Relaxed structures: R-3m Bi(01-12) on R-3m Ca2PI(10-14)

7 cells of Bi(01-12) on 4 of Ca2PI(10-14), with [4-3-11] along [3-2-1-1]; the film is strained by +4.3% and −3.7% in the plane and +0.0% along its normal. The learned potential PET-MAD placed the film on the substrate, for up to three pairs of terminations. DFT then relaxed up to 6 Å on each side of the interface, with the rest of the substrate held and the rest of the film rigid, and the same atoms of each slab alone.

The interface (Bi56Ca48I24P24), relaxed in r2SCAN+rVV10:
152
Lattice="4.289 8.8878 0 -12.867 8.8878 0 0 0 43.2" pbc="T T F"
I -2.145 3.005 7.419
I -10.723 11.893 7.419
I -6.434 11.893 7.419
I -2.145 11.893 7.419
Ca -4.289 5.642 7.466
Ca 0 5.642 7.466
Ca -8.578 14.529 7.466
Ca -4.289 14.529 7.466
P -6.434 7.388 7.553
P -2.144 7.388 7.553
P 2.144 7.388 7.553
P -6.433 16.276 7.553
Ca 0 0.368 7.776
Ca -8.578 9.256 7.776
Ca -4.289 9.256 7.776
Ca 0 9.256 7.776
Ca -10.723 7.644 10.377
Ca -6.434 7.643 10.377
Ca -2.145 7.643 10.377
Ca 2.144 7.644 10.377
P 0 0.621 10.608
I -4.29 5.045 10.637
I -0.001 5.045 10.637
P -8.578 9.509 10.608
P -4.289 9.509 10.608
P 0 9.509 10.608
I -8.579 13.932 10.637
I -4.29 13.932 10.637
Ca -2.144 2.474 10.813
Ca -10.722 11.362 10.813
Ca -6.433 11.362 10.813
Ca -2.144 11.362 10.813
Ca 0 0.82 13.431
Ca -8.578 9.708 13.431
Ca -4.289 9.708 13.431
Ca 0 9.708 13.431
P -2.145 2.679 13.675
I -6.434 7.122 13.675
I -2.144 7.122 13.675
I 2.145 7.122 13.675
P -10.723 11.566 13.675
P -6.434 11.566 13.675
P -2.144 11.566 13.675
I -6.433 16.01 13.675
Ca -4.289 4.537 13.919
Ca 0 4.537 13.919
Ca -8.578 13.425 13.919
Ca -4.289 13.425 13.919
Ca -2.144 2.89 16.515
Ca -10.723 11.778 16.515
Ca -6.434 11.778 16.515
Ca -2.144 11.778 16.515
I 0 0.304 16.76
P -4.289 4.748 16.76
P 0 4.748 16.76
I -8.578 9.192 16.76
I -4.289 9.192 16.76
I 0 9.192 16.76
P -8.578 13.636 16.76
P -4.289 13.636 16.76
Ca -6.434 6.606 17.004
Ca -2.144 6.606 17.004
Ca 2.144 6.606 17.004
Ca -6.434 15.494 17.004
Ca -4.287 4.976 19.591
Ca -0.014 4.952 19.58
Ca -8.567 13.841 19.581
Ca -4.28 13.859 19.599
P -6.426 6.835 19.831
P 2.135 6.819 19.846
I -10.747 11.224 19.792
I -2.115 11.225 19.824
I -6.423 11.258 19.793
P -6.439 15.721 19.845
I -2.148 2.32 19.866
P -2.126 6.838 19.868
Ca -8.568 8.685 20.05
Ca -4.28 8.688 20.062
Ca 0.012 8.664 20.087
Ca -8.594 17.536 20.061
I -4.314 4.422 22.739
I 0.006 4.384 22.735
Ca 2.139 6.932 22.666
Ca -2.209 7.01 22.743
Ca -6.43 7.068 22.691
I -8.573 13.304 22.738
Ca -6.359 15.885 22.694
I -4.268 13.312 22.807
P -8.577 8.948 22.87
P -4.273 8.95 22.896
P 4.263 8.849 22.951
P 0.032 8.896 23.022
Ca -10.706 10.715 23.038
Ca -6.439 10.752 23.088
Ca -2.173 10.768 23.129
Ca -2.103 1.883 23.282
Bi 3.716 8.219 25.697
Bi 0.591 8.583 25.751
Bi 0.123 2.289 26.247
Bi -2.976 5.981 26.209
Bi -6.78 6.782 26.184
Bi -9.731 7.338 26.188
Bi -3.114 9.296 26.207
Bi -9.751 10.716 26.216
Bi -3.665 2.974 26.291
Bi -0.019 5.578 26.293
Bi -6.077 9.75 26.289
Bi -2.345 12.297 26.283
Bi -6.2 13.234 26.263
Bi -9.154 13.734 26.421
Bi -8.972 16.864 29.175
Bi -0.288 2.367 29.343
Bi -3.288 2.786 29.335
Bi -3.388 6.178 29.309
Bi -6.396 6.63 29.263
Bi -10.264 7.51 29.284
Bi -2.605 9.146 29.314
Bi -6.474 10 29.343
Bi -9.477 10.476 29.329
Bi -5.755 13.005 29.318
Bi 0.313 5.41 29.356
Bi 0.378 8.686 29.371
Bi -2.766 12.508 29.381
Bi -9.565 13.867 29.437
Bi -0.051 2.211 32.728
Bi -3.781 3.035 32.68
Bi -0.105 5.574 32.68
Bi -3.114 6.02 32.728
Bi -6.845 6.844 32.68
Bi -9.854 7.29 32.728
Bi 3.572 8.113 32.68
Bi 0.562 8.559 32.728
Bi -3.168 9.383 32.68
Bi -6.178 9.829 32.728
Bi -9.908 10.653 32.68
Bi -2.502 12.368 32.728
Bi -6.232 13.192 32.68
Bi -9.242 13.638 32.728
Bi -3.434 2.867 35.731
Bi 0.242 5.407 35.731
Bi -6.498 6.676 35.731
Bi -2.821 9.216 35.731
Bi -9.561 10.485 35.731
Bi -5.885 13.025 35.731
Bi -8.949 16.834 35.731
Bi -0.47 2.443 35.808
Bi -3.534 6.252 35.808
Bi -10.274 7.521 35.808
Bi 0.143 8.791 35.808
Bi -6.597 10.061 35.808
Bi -2.921 12.6 35.808
Bi -9.661 13.87 35.808

The strained slab of R-3m Bi(01-12) alone (Bi56), relaxed in r2SCAN+rVV10:
56
Lattice="4.289 8.8878 0 -12.867 8.8878 0 0 0 23.04" pbc="T T F"
Bi -3.635 3.034 6.728
Bi 0.04 5.572 6.729
Bi -6.7 6.843 6.727
Bi 3.716 8.11 6.73
Bi -3.024 9.383 6.728
Bi -9.764 10.65 6.729
Bi -6.087 13.191 6.728
Bi 0.145 2.201 6.8
Bi -2.918 6.013 6.802
Bi -9.657 7.282 6.8
Bi 0.758 8.55 6.801
Bi -5.982 9.822 6.801
Bi -2.304 12.361 6.801
Bi -9.044 13.629 6.8
Bi -3.265 2.853 9.791
Bi 0.411 5.393 9.792
Bi -6.329 6.663 9.79
Bi -2.652 9.201 9.791
Bi -9.392 10.472 9.792
Bi -5.716 13.011 9.792
Bi -8.779 16.82 9.793
Bi -0.269 2.395 9.863
Bi -3.333 6.204 9.865
Bi -10.072 7.474 9.863
Bi 0.344 8.743 9.864
Bi -6.396 10.013 9.864
Bi -2.72 12.552 9.864
Bi -9.46 13.823 9.863
Bi -3.819 3.06 13.207
Bi -0.142 5.599 13.207
Bi -6.882 6.869 13.207
Bi 3.534 8.139 13.207
Bi -3.206 9.409 13.207
Bi -9.946 10.678 13.207
Bi -6.269 13.218 13.207
Bi -0.088 2.237 13.256
Bi -3.152 6.046 13.256
Bi -9.892 7.315 13.256
Bi 0.524 8.585 13.256
Bi -6.216 9.855 13.256
Bi -2.539 12.394 13.256
Bi -9.279 13.664 13.256
Bi -0.508 2.468 16.335
Bi -3.472 2.893 16.259
Bi 0.204 5.432 16.259
Bi -3.571 6.277 16.335
Bi -6.535 6.702 16.259
Bi -10.311 7.547 16.335
Bi 0.105 8.817 16.335
Bi -2.859 9.241 16.259
Bi -6.635 10.086 16.335
Bi -9.599 10.511 16.259
Bi -2.959 12.626 16.335
Bi -5.923 13.05 16.259
Bi -9.698 13.895 16.335
Bi -8.986 16.859 16.259
